Relaxed structures from a DFT study of an O vacancy near the interface of monoclinic HfO2(001) on amorphous SiO2

They can include metastable forms and reference structures, such as a clean host or a free molecule. Learned potentials proposed many of the starting structures, and made any amorphous part.

A periodic cell (Hf50O177Si39, charge +1, net moment 1 μB), relaxed in r2SCAN:
266
Lattice="11.4649 0 0 0.1224 11.5557 0 0 0 26.6217" pbc="T T T"
O 0.53 4.081 0.048
O 10.475 1.838 0.107
O 2.876 8.651 0.08
O 7.946 8.845 0.124
O 3.437 11.326 0.088
O 1.176 6.737 0.21
O 6.146 4.174 0.305
O 2.774 2.3 0.515
O 9.646 5.294 0.536
O 0.584 9.311 0.509
O 7.44 0.265 0.63
O 5.471 7.054 0.705
Hf 5.668 11.409 0.694
Hf 3.567 6.795 0.915
Hf 9.995 9.017 0.974
Hf 0.771 2.236 1.213
Hf 7.758 4.495 1.236
Hf 9.118 0.777 1.402
Hf 4.713 3.205 1.375
Hf 2.394 10.103 1.537
Hf 0.135 5.583 1.574
Hf 6.829 7.993 1.674
O 1.178 0.314 1.776
O 8.293 2.682 1.823
O 3.62 4.929 1.76
O 5.902 9.753 1.94
O 10.63 7.353 2.008
O 5.466 1.466 2.374
O 10.123 10.689 2.411
O 0.912 3.774 2.542
O 7.746 6.17 2.462
O 3.284 8.361 2.562
O 10.804 1.749 2.741
O 8.614 8.665 2.744
O 6.295 4.035 2.825
O 1.656 6.274 2.841
O 3.865 10.972 2.754
O 3.532 2.866 3.22
O 10.323 5.111 3.233
O 8.111 0.532 3.307
O 1.245 9.742 3.277
O 5.849 7.559 3.465
Hf 0.202 0.004 3.649
Hf 7.148 2.303 3.667
Hf 2.619 4.632 3.697
Hf 9.502 6.962 3.704
Hf 4.827 9.346 3.739
Hf 3.952 1.065 4.005
Hf 10.868 3.353 4.15
Hf 1.769 7.937 4.122
Hf 8.66 10.281 4.115
Hf 6.313 5.698 4.166
O 1.933 0.798 4.4
O 8.859 3.027 4.504
O 4.328 5.378 4.505
O 11.223 7.568 4.569
O 6.65 9.927 4.57
O 5.873 1.28 5.04
O 1.314 3.639 5.102
O 8.22 5.907 5.12
O 10.531 10.546 5.051
O 3.647 8.249 5.16
O 11.155 1.461 5.341
O 4.347 10.745 5.324
O 6.598 3.766 5.384
O 2.067 6.086 5.428
O 8.937 8.37 5.401
O 3.609 2.059 5.894
O 1.369 8.978 5.927
O 10.501 4.375 5.965
O 5.968 6.665 6.048
O 8.266 11.249 5.979
Hf 6.243 11.089 6.237
Hf 1.6 1.74 6.284
Hf 8.487 4.027 6.339
Hf 10.854 8.615 6.348
Hf 3.927 6.365 6.382
Hf 9.915 0.408 6.718
Hf 5.308 2.784 6.732
Hf 3.11 9.645 6.735
Hf 0.777 5.061 6.79
Hf 7.755 7.268 6.788
O 2.185 11.452 7.048
O 8.968 2.219 7.123
O 4.392 4.559 7.166
O 11.318 6.858 7.242
O 10.896 10.267 7.648
O 6.213 1.088 7.662
O 1.663 3.354 7.71
O 8.593 5.638 7.765
O 4.025 7.958 7.774
O 0.115 1.283 7.941
O 4.961 10.446 7.866
O 7.031 3.636 8.001
O 9.338 8.189 8.026
O 2.45 5.922 8.052
O 8.863 0.095 8.538
O 4.273 2.431 8.547
O 2.037 9.298 8.511
O 11.165 4.708 8.631
O 6.696 7.051 8.662
Hf 7.926 1.876 8.912
Hf 1.102 11.111 8.88
Hf 3.322 4.214 8.995
Hf 5.638 8.756 9.004
Hf 10.243 6.513 9.084
Hf 4.722 0.593 9.283
Hf 0.171 2.891 9.377
Hf 9.393 9.827 9.353
Hf 7.102 5.2 9.456
Hf 2.492 7.549 9.473
O 7.377 9.571 9.63
O 2.736 0.226 9.658
O 9.648 2.443 9.866
O 5.101 4.886 9.873
O 0.538 7.097 9.93
O 6.603 0.83 10.247
O 11.278 10.123 10.203
O 2.034 3.167 10.306
O 8.972 5.38 10.405
O 4.443 7.719 10.406
O 0.478 0.981 10.533
O 7.341 3.288 10.541
O 5.121 10.224 10.51
O 2.841 5.595 10.656
O 9.698 7.922 10.719
O 4.335 1.604 11.057
O 2.124 8.831 11.122
O 8.973 10.926 11.131
O 11.262 3.856 11.266
Hf 2.325 1.198 11.528
O 6.72 6.088 11.521
Hf 9.226 3.615 11.607
Hf 7.057 10.463 11.58
Hf 4.713 5.888 11.669
Hf 0.122 8.244 11.726
Hf 6.141 2.185 11.805
Hf 10.76 11.525 11.829
Hf 3.864 9.458 11.932
Hf 1.558 4.579 12.056
O 7.484 8.727 12.283
Hf 8.418 7.019 12.374
O 3.046 11.141 12.36
O 5.008 3.836 12.504
O 1.471 6.864 12.582
O 10.995 9.826 12.71
O 9.646 1.647 12.787
O 2.546 2.868 12.846
O 7.224 0.654 12.869
O 4.017 7.685 13.011
O 0.712 0.648 13.123
O 7.615 3.058 13.056
O 9.351 4.933 13.1
O 5.48 10.492 13.082
O 10.49 7.06 13.162
O 3.285 5.373 13.3
O 4.785 1.569 13.602
Si 3.998 3.07 13.561
Si 2.718 6.871 13.612
Si 8.26 1.689 13.654
O 0.472 4.767 13.668
Si 10.588 5.58 13.952
Si 5.047 0.022 14.25
O 8.085 6.964 14.344
O 1.607 9.817 14.254
Si 0.856 11.295 14.457
O 10.809 11.054 15.041
O 3.869 3.473 15.072
O 2.294 7.403 15.081
O 3.95 10.979 15.084
O 8.215 1.661 15.274
O 6.154 0.236 15.389
O 10.406 5.402 15.549
Si 1.594 8.8 15.538
O 8.945 9.165 15.518
O 1.565 0.427 15.684
Si 8.233 7.706 15.757
O 11.501 8.652 15.921
Si 10.344 9.806 15.986
Si 6.899 1.38 16.242
Si 2.919 11.117 16.309
O 6.007 2.737 16.416
O 6.769 7.867 16.396
Si 4.61 3.578 16.494
O 4.778 5.162 16.745
O 2.415 9.607 16.692
O 9.059 6.96 16.967
Si 10.268 5.895 17.085
O 3.552 2.979 17.545
O 10.234 10.356 17.483
O 3.447 0.328 17.558
O 0.18 6.597 17.567
O 4.579 7.711 17.644
O 7.205 0.784 17.71
Si 6.088 8.321 17.775
Si 4.216 6.147 17.913
O 6.32 9.909 17.86
O 2.638 5.985 18.115
O 10.013 4.737 18.232
Si 3.094 1.687 18.384
O 1.515 1.687 18.69
Si 7.034 11.079 18.721
Si 1.228 6.383 18.773
Si 10.071 10.591 19.061
O 5.007 5.651 19.233
O 6.669 7.695 19.17
O 8.474 10.681 19.369
O 10.744 0.378 19.459
O 1.38 7.733 19.63
O 3.985 1.721 19.712
Si 10.723 4.404 19.689
O 0.668 5.202 19.724
Si 0.392 1.477 19.846
O 10.768 9.375 19.882
O 5.95 11.37 19.882
O 11.031 2.85 19.96
Si 6.161 6.431 20.043
O 7.405 5.46 20.328
Si 0.746 8.931 20.483
O 1.823 10.152 20.458
Si 4.83 0.777 20.704
O 9.817 4.868 20.952
O 1.19 1.028 21.209
O 5.858 1.702 21.528
O 5.473 6.819 21.471
Si 8.344 5.016 21.566
Si 2.196 11.259 21.597
O 3.806 11.553 21.584
O 5.233 4.186 21.977
O 0.547 8.494 22.039
O 7.763 3.595 22.159
Si 6.262 2.998 22.375
Si 5.037 5.693 22.549
O 8.3 6.188 22.715
O 1.698 10.626 23.032
O 3.541 5.811 23.087
Si 0.737 9.339 23.402
O 6.067 2.484 23.913
O 5.99 5.825 23.855
Si 7.383 6.593 24.004
O 10.762 9.801 23.963
O 10.114 0.695 24.332
O 7.106 8.157 24.277
O 11.218 2.983 24.414
O 1.703 4.668 24.354
Si 3.214 5.166 24.543
O 8.261 10.413 24.514
O 3.529 1.431 24.587
O 1.327 8.402 24.586
O 10.704 5.502 24.759
Si 9.794 10.76 24.806
Si 4.809 2.43 24.901
O 4.134 3.888 24.951
Si 0.324 4.355 25.056
Si 11.075 1.611 25.203
O 8.13 6.015 25.334
Si 7.263 9.406 25.308
O 1.114 1.079 25.677
O 3.441 6.224 25.689
Si 9.678 6.209 25.78
O 5.929 10.181 25.753
Si 2.751 1.097 25.972
O 10.136 7.718 26.014
Si 1.375 8.216 26.182
O 5.213 1.83 26.378
O 9.963 10.768 26.43

A periodic cell (Hf50O177Si39, charge +2), relaxed in r2SCAN:
266
Lattice="11.4649 0 0 0.1224 11.5557 0 0 0 26.6217" pbc="T T T"
O 0.533 4.08 0.041
O 10.468 1.842 0.103
O 2.879 8.656 0.078
O 7.961 8.853 0.132
O 3.43 11.329 0.084
O 1.188 6.74 0.212
O 6.141 4.181 0.299
O 2.775 2.301 0.515
O 9.656 5.295 0.541
O 0.588 9.314 0.503
O 7.436 0.28 0.628
O 5.492 7.085 0.677
Hf 5.665 11.417 0.698
Hf 3.592 6.808 0.888
Hf 10.003 9.02 0.965
Hf 0.769 2.238 1.201
Hf 7.759 4.505 1.219
Hf 9.119 0.772 1.392
Hf 4.701 3.216 1.353
Hf 2.391 10.108 1.527
Hf 0.148 5.581 1.561
Hf 6.842 8.003 1.673
O 1.172 0.315 1.777
O 8.288 2.686 1.82
O 3.629 4.954 1.765
O 10.64 7.354 2.007
O 5.955 9.781 1.99
O 5.463 1.487 2.366
O 10.118 10.694 2.417
O 0.922 3.775 2.537
O 7.754 6.178 2.46
O 3.289 8.372 2.566
O 10.801 1.752 2.737
O 3.878 10.979 2.731
O 6.3 4.055 2.817
O 8.624 8.664 2.756
O 1.647 6.278 2.858
O 3.525 2.882 3.206
O 10.332 5.105 3.232
O 8.083 0.513 3.315
O 1.247 9.746 3.28
O 5.83 7.549 3.443
Hf 0.192 0.002 3.64
Hf 7.152 2.318 3.632
Hf 2.626 4.646 3.693
Hf 9.525 6.955 3.685
Hf 4.829 9.35 3.732
Hf 3.929 1.08 3.977
Hf 10.882 3.349 4.14
Hf 1.779 7.943 4.117
Hf 8.649 10.27 4.119
Hf 6.315 5.706 4.153
O 1.927 0.808 4.392
O 8.867 3.007 4.496
O 4.342 5.376 4.526
O 11.235 7.573 4.569
O 6.646 9.846 4.675
O 5.86 1.309 5.013
O 1.32 3.643 5.101
O 8.24 5.869 5.116
O 10.511 10.535 5.053
O 3.662 8.255 5.172
O 11.156 1.447 5.343
O 4.329 10.774 5.3
O 6.602 3.767 5.381
O 2.082 6.093 5.441
O 8.943 8.336 5.406
O 3.612 2.073 5.887
O 1.383 8.984 5.932
O 10.507 4.356 5.969
O 6 6.731 6.038
O 8.249 11.218 6.008
Hf 6.221 11.198 6.172
Hf 1.604 1.739 6.281
Hf 8.499 3.974 6.324
Hf 10.869 8.611 6.343
Hf 3.938 6.379 6.386
Hf 9.922 0.389 6.723
Hf 5.295 2.821 6.737
Hf 3.124 9.645 6.735
Hf 0.781 5.058 6.789
Hf 7.843 7.155 6.752
O 8.96 2.185 7.12
O 2.223 11.456 7.06
O 4.411 4.589 7.189
O 11.308 6.855 7.245
O 6.19 1.114 7.66
O 1.664 3.354 7.71
O 8.623 5.594 7.75
O 10.905 10.251 7.653
O 4.045 7.95 7.8
O 5.108 10.342 7.807
O 0.12 1.27 7.937
O 7.036 3.635 8.003
O 9.307 8.18 8.011
O 2.445 5.927 8.061
O 8.869 0.085 8.546
O 4.261 2.439 8.55
O 2.057 9.294 8.516
O 11.177 4.71 8.638
O 6.713 7.084 8.6
Hf 7.926 1.867 8.917
Hf 1.105 11.105 8.885
Hf 3.311 4.222 9.008
Hf 10.248 6.505 9.094
Hf 5.591 8.714 9.093
Hf 4.719 0.602 9.285
Hf 0.17 2.887 9.378
Hf 9.389 9.813 9.363
Hf 7.087 5.197 9.462
Hf 2.474 7.543 9.494
O 7.358 9.567 9.584
O 2.747 0.209 9.659
O 9.643 2.443 9.859
O 5.096 4.897 9.879
O 0.534 7.093 9.941
O 6.599 0.823 10.245
O 11.279 10.121 10.204
O 2.03 3.165 10.309
O 8.963 5.375 10.387
O 4.43 7.709 10.448
O 0.482 0.975 10.527
O 7.332 3.29 10.538
O 5.098 10.217 10.523
O 2.841 5.591 10.672
O 9.697 7.922 10.713
O 4.337 1.602 11.042
O 2.12 8.828 11.14
O 8.965 10.908 11.128
O 11.255 3.848 11.264
Hf 2.32 1.198 11.531
O 6.713 6.082 11.509
Hf 9.222 3.611 11.609
Hf 7.047 10.468 11.576
Hf 4.705 5.866 11.703
Hf 0.116 8.24 11.747
Hf 6.14 2.182 11.813
Hf 10.756 11.521 11.828
Hf 3.853 9.458 11.975
Hf 1.547 4.573 12.074
O 7.446 8.713 12.239
Hf 8.407 7.018 12.383
O 3.052 11.151 12.371
O 5.002 3.831 12.511
O 1.465 6.851 12.593
O 10.976 9.823 12.711
O 9.641 1.648 12.777
O 2.544 2.86 12.848
O 7.228 0.651 12.863
O 4.01 7.667 13.03
O 0.712 0.638 13.109
O 7.613 3.054 13.054
O 9.334 4.942 13.088
O 5.486 10.492 13.087
O 10.481 7.059 13.163
O 3.272 5.358 13.319
O 4.784 1.562 13.592
Si 3.993 3.061 13.575
Si 2.707 6.859 13.634
Si 8.261 1.686 13.658
O 0.447 4.755 13.669
Si 10.568 5.578 13.959
O 1.604 9.81 14.247
Si 5.051 0.02 14.261
O 8.073 6.983 14.338
Si 0.86 11.294 14.454
O 10.812 11.062 15.034
O 3.866 3.458 15.083
O 2.28 7.4 15.094
O 3.956 10.966 15.085
O 8.22 1.661 15.274
O 6.16 0.247 15.389
O 10.381 5.399 15.549
Si 1.585 8.802 15.545
O 8.94 9.178 15.5
O 1.577 0.432 15.668
Si 8.229 7.723 15.759
O 11.492 8.662 15.92
Si 10.336 9.818 15.985
Si 6.903 1.388 16.251
Si 2.923 11.12 16.311
O 6.015 2.748 16.412
O 6.765 7.879 16.392
Si 4.614 3.583 16.505
O 4.775 5.169 16.739
O 2.408 9.615 16.692
O 9.063 6.979 16.96
Si 10.261 5.902 17.089
O 10.217 10.369 17.477
O 3.452 0.338 17.552
O 3.562 2.986 17.558
O 0.185 6.592 17.552
O 4.578 7.718 17.642
O 7.202 0.791 17.716
Si 6.086 8.33 17.776
Si 4.218 6.153 17.913
O 6.318 9.917 17.856
O 2.641 5.989 18.115
O 10.001 4.751 18.238
Si 3.094 1.692 18.39
O 1.514 1.687 18.686
Si 7.03 11.083 18.727
Si 1.228 6.385 18.768
Si 10.065 10.597 19.06
O 5.017 5.655 19.228
O 6.673 7.703 19.167
O 8.469 10.686 19.373
O 10.742 0.382 19.453
O 1.372 7.737 19.623
O 3.98 1.718 19.721
Si 10.72 4.409 19.69
O 0.666 5.205 19.717
Si 0.389 1.481 19.843
O 10.763 9.378 19.872
O 5.942 11.367 19.885
O 11.027 2.854 19.952
Si 6.168 6.438 20.041
O 7.414 5.471 20.335
Si 0.738 8.933 20.478
O 1.817 10.153 20.459
Si 4.824 0.773 20.712
O 9.823 4.872 20.96
O 1.185 1.032 21.207
O 5.855 1.696 21.535
O 5.476 6.823 21.47
Si 8.349 5.016 21.571
Si 2.189 11.262 21.596
O 3.799 11.551 21.592
O 5.24 4.187 21.973
O 0.533 8.498 22.035
O 7.767 3.593 22.156
Si 6.267 2.997 22.37
Si 5.042 5.693 22.542
O 8.305 6.178 22.733
O 1.684 10.631 23.034
O 3.543 5.802 23.079
Si 0.729 9.34 23.397
O 6.069 2.491 23.913
O 5.985 5.825 23.859
Si 7.381 6.585 24.013
O 10.758 9.793 23.98
O 10.111 0.694 24.33
O 7.113 8.151 24.293
O 11.213 2.986 24.407
O 1.702 4.673 24.351
Si 3.217 5.162 24.532
O 8.253 10.42 24.526
O 3.528 1.431 24.581
O 1.328 8.4 24.581
O 10.702 5.503 24.758
Si 9.789 10.762 24.805
Si 4.81 2.429 24.892
O 4.127 3.883 24.967
Si 0.324 4.356 25.046
Si 11.069 1.615 25.197
Si 7.264 9.403 25.315
O 8.124 6.009 25.354
O 1.11 1.093 25.686
O 3.448 6.225 25.677
Si 9.678 6.206 25.781
O 5.928 10.164 25.783
Si 2.751 1.101 25.964
O 10.14 7.714 26.02
Si 1.379 8.217 26.173
O 5.21 1.827 26.374
O 9.96 10.777 26.436

A periodic cell (Hf50O177Si39), relaxed in r2SCAN:
266
Lattice="11.4649 0 0 0.1224 11.5557 0 0 0 26.6217" pbc="T T T"
O 10.491 1.833 0.107
O 0.533 4.08 0.051
O 2.879 8.646 0.088
O 7.941 8.84 0.119
O 3.45 11.323 0.096
O 1.171 6.735 0.204
O 6.149 4.169 0.302
O 2.777 2.298 0.51
O 9.646 5.295 0.532
O 0.587 9.312 0.514
O 7.451 0.257 0.622
O 5.456 7.038 0.734
Hf 5.678 11.408 0.702
Hf 3.55 6.785 0.946
Hf 9.995 9.017 0.982
Hf 0.779 2.233 1.224
Hf 7.758 4.49 1.241
Hf 9.121 0.784 1.408
Hf 4.724 3.195 1.385
Hf 0.133 5.583 1.583
Hf 2.407 10.098 1.553
Hf 6.823 7.99 1.681
O 1.192 0.315 1.778
O 8.306 2.684 1.809
O 3.616 4.906 1.755
O 5.882 9.745 1.923
O 10.63 7.354 2.004
O 5.47 1.447 2.359
O 10.128 10.689 2.403
O 0.912 3.773 2.544
O 7.745 6.168 2.456
O 3.289 8.355 2.566
O 10.812 1.746 2.743
O 8.614 8.668 2.736
O 6.295 4.023 2.823
O 1.673 6.272 2.825
O 3.862 10.961 2.785
O 3.541 2.852 3.228
O 10.326 5.115 3.231
O 8.128 0.547 3.297
O 1.244 9.735 3.273
O 5.871 7.568 3.484
Hf 0.213 0.004 3.657
Hf 7.143 2.297 3.69
Hf 2.621 4.619 3.701
Hf 9.491 6.966 3.716
Hf 4.836 9.344 3.761
Hf 3.979 1.056 4.034
Hf 1.768 7.931 4.128
Hf 8.667 10.294 4.112
Hf 10.859 3.355 4.157
Hf 6.32 5.689 4.175
O 1.939 0.781 4.412
O 8.855 3.038 4.506
O 4.324 5.384 4.485
O 6.662 9.969 4.523
O 11.221 7.56 4.568
O 5.864 1.327 5.027
O 10.544 10.553 5.046
O 1.311 3.635 5.101
O 8.22 5.924 5.106
O 3.639 8.242 5.156
O 11.152 1.468 5.339
O 6.601 3.789 5.389
O 2.062 6.077 5.419
O 8.941 8.391 5.392
O 4.384 10.718 5.362
O 3.595 2.048 5.904
O 1.363 8.974 5.921
O 10.498 4.387 5.961
O 8.277 11.267 5.961
O 5.959 6.624 6.053
Hf 1.596 1.732 6.288
Hf 8.477 4.065 6.348
Hf 10.85 8.616 6.349
Hf 6.29 10.909 6.334
Hf 3.927 6.35 6.382
Hf 9.908 0.42 6.714
Hf 5.324 2.738 6.713
Hf 3.108 9.639 6.742
Hf 0.776 5.059 6.79
Hf 7.692 7.368 6.804
O 2.159 11.442 7.047
O 8.968 2.238 7.124
O 4.375 4.529 7.14
O 11.322 6.856 7.239
O 10.884 10.275 7.642
O 6.216 1.039 7.657
O 1.655 3.348 7.712
O 8.568 5.659 7.775
O 3.994 7.946 7.772
O 0.107 1.285 7.947
O 4.852 10.484 7.92
O 7.018 3.628 7.995
O 2.446 5.908 8.045
O 9.353 8.191 8.032
O 8.85 0.1 8.533
O 4.282 2.421 8.54
O 2.011 9.295 8.509
O 11.153 4.704 8.625
O 6.682 7.053 8.677
Hf 7.915 1.879 8.903
Hf 5.672 8.794 8.944
Hf 1.093 11.108 8.879
Hf 3.328 4.201 8.977
Hf 10.234 6.514 9.072
Hf 4.716 0.589 9.287
Hf 9.376 9.835 9.345
Hf 0.165 2.89 9.373
Hf 7.106 5.208 9.435
Hf 2.498 7.548 9.458
O 2.718 0.237 9.666
O 7.383 9.556 9.693
O 9.64 2.443 9.869
O 5.099 4.894 9.855
O 0.531 7.097 9.924
O 11.259 10.121 10.2
O 6.599 0.839 10.252
O 2.028 3.165 10.303
O 8.969 5.383 10.41
O 4.426 7.718 10.399
O 0.466 0.983 10.54
O 7.335 3.296 10.537
O 5.129 10.239 10.517
O 2.831 5.588 10.64
O 9.688 7.918 10.725
O 4.324 1.612 11.069
O 2.112 8.845 11.108
O 8.966 10.944 11.136
O 11.258 3.861 11.264
Hf 2.318 1.202 11.527
O 6.716 6.106 11.517
Hf 9.219 3.623 11.596
Hf 4.709 5.917 11.634
Hf 7.054 10.459 11.596
Hf 0.117 8.25 11.709
Hf 6.135 2.193 11.796
Hf 10.751 11.529 11.826
Hf 3.855 9.464 11.905
Hf 1.559 4.583 12.038
O 7.512 8.745 12.34
Hf 8.417 7.023 12.367
O 3.035 11.144 12.365
O 5.007 3.844 12.492
O 1.467 6.878 12.569
O 11.001 9.832 12.711
O 9.641 1.65 12.794
O 2.54 2.879 12.847
O 7.211 0.662 12.878
O 4.01 7.712 13.012
O 0.699 0.658 13.136
O 7.61 3.067 13.053
O 9.358 4.93 13.1
O 5.467 10.493 13.091
O 10.488 7.068 13.167
O 3.288 5.391 13.279
Si 3.997 3.085 13.546
O 4.776 1.579 13.612
Si 8.252 1.698 13.648
Si 2.716 6.884 13.595
O 0.484 4.781 13.664
Si 10.594 5.584 13.942
Si 5.033 0.03 14.246
O 1.598 9.824 14.262
O 8.081 6.939 14.35
Si 0.838 11.295 14.459
O 10.793 11.046 15.049
O 3.877 3.505 15.057
O 2.288 7.402 15.073
O 3.936 10.999 15.091
O 8.205 1.669 15.273
O 6.14 0.237 15.393
O 10.412 5.4 15.544
Si 1.589 8.796 15.532
O 8.937 9.149 15.527
O 1.539 0.421 15.701
Si 8.225 7.687 15.754
O 11.498 8.644 15.924
Si 10.336 9.793 15.986
Si 6.891 1.382 16.234
Si 2.901 11.114 16.31
O 5.998 2.738 16.422
O 6.763 7.858 16.401
Si 4.604 3.582 16.484
O 2.411 9.599 16.693
O 4.779 5.16 16.764
O 9.046 6.943 16.971
Si 10.261 5.886 17.077
O 3.535 2.972 17.52
O 10.226 10.337 17.488
O 3.423 0.318 17.57
O 0.165 6.596 17.573
O 4.571 7.714 17.648
O 7.204 0.786 17.704
Si 6.083 8.321 17.774
Si 4.207 6.15 17.919
O 6.318 9.908 17.859
O 2.628 5.987 18.113
O 10.011 4.723 18.225
Si 3.082 1.69 18.374
O 1.504 1.703 18.691
Si 7.03 11.083 18.714
Si 1.217 6.382 18.773
Si 10.065 10.587 19.062
O 4.985 5.663 19.249
O 6.658 7.701 19.175
O 10.739 0.378 19.448
O 8.467 10.685 19.371
O 1.37 7.731 19.631
O 3.979 1.734 19.7
Si 10.714 4.401 19.685
O 0.662 5.197 19.723
Si 0.383 1.477 19.844
O 10.761 9.379 19.896
O 5.943 11.38 19.872
O 11.017 2.847 19.968
Si 6.149 6.439 20.05
O 7.393 5.463 20.324
Si 0.742 8.93 20.487
O 1.821 10.152 20.453
Si 4.823 0.79 20.692
O 9.806 4.874 20.942
O 1.181 1.025 21.205
O 5.85 1.716 21.513
O 5.47 6.829 21.482
O 3.679 0.006 21.57
Si 8.335 5.023 21.562
Si 2.193 11.259 21.592
O 5.226 4.197 21.979
O 0.556 8.491 22.042
O 7.755 3.602 22.153
Si 6.253 3.006 22.374
Si 5.034 5.702 22.561
O 8.297 6.197 22.705
O 1.704 10.625 23.026
O 3.54 5.829 23.101
Si 0.742 9.338 23.407
O 6.063 2.481 23.905
O 5.997 5.825 23.857
Si 7.387 6.601 24.004
O 10.765 9.803 23.95
O 10.123 0.694 24.331
O 7.104 8.163 24.269
O 11.234 2.977 24.416
O 1.702 4.677 24.355
O 8.269 10.41 24.506
O 3.533 1.426 24.588
Si 3.213 5.173 24.556
O 1.334 8.409 24.591
O 10.702 5.495 24.757
Si 9.8 10.759 24.806
Si 4.809 2.429 24.902
O 4.135 3.887 24.931
Si 0.328 4.353 25.063
Si 11.089 1.603 25.207
O 8.137 6.019 25.325
Si 7.266 9.411 25.308
O 1.125 1.059 25.668
O 3.444 6.221 25.706
O 5.933 10.191 25.738
Si 9.683 6.211 25.782
Si 2.759 1.09 25.977
O 10.138 7.722 26.006
Si 1.378 8.218 26.191
O 5.218 1.831 26.373
O 9.972 10.762 26.424
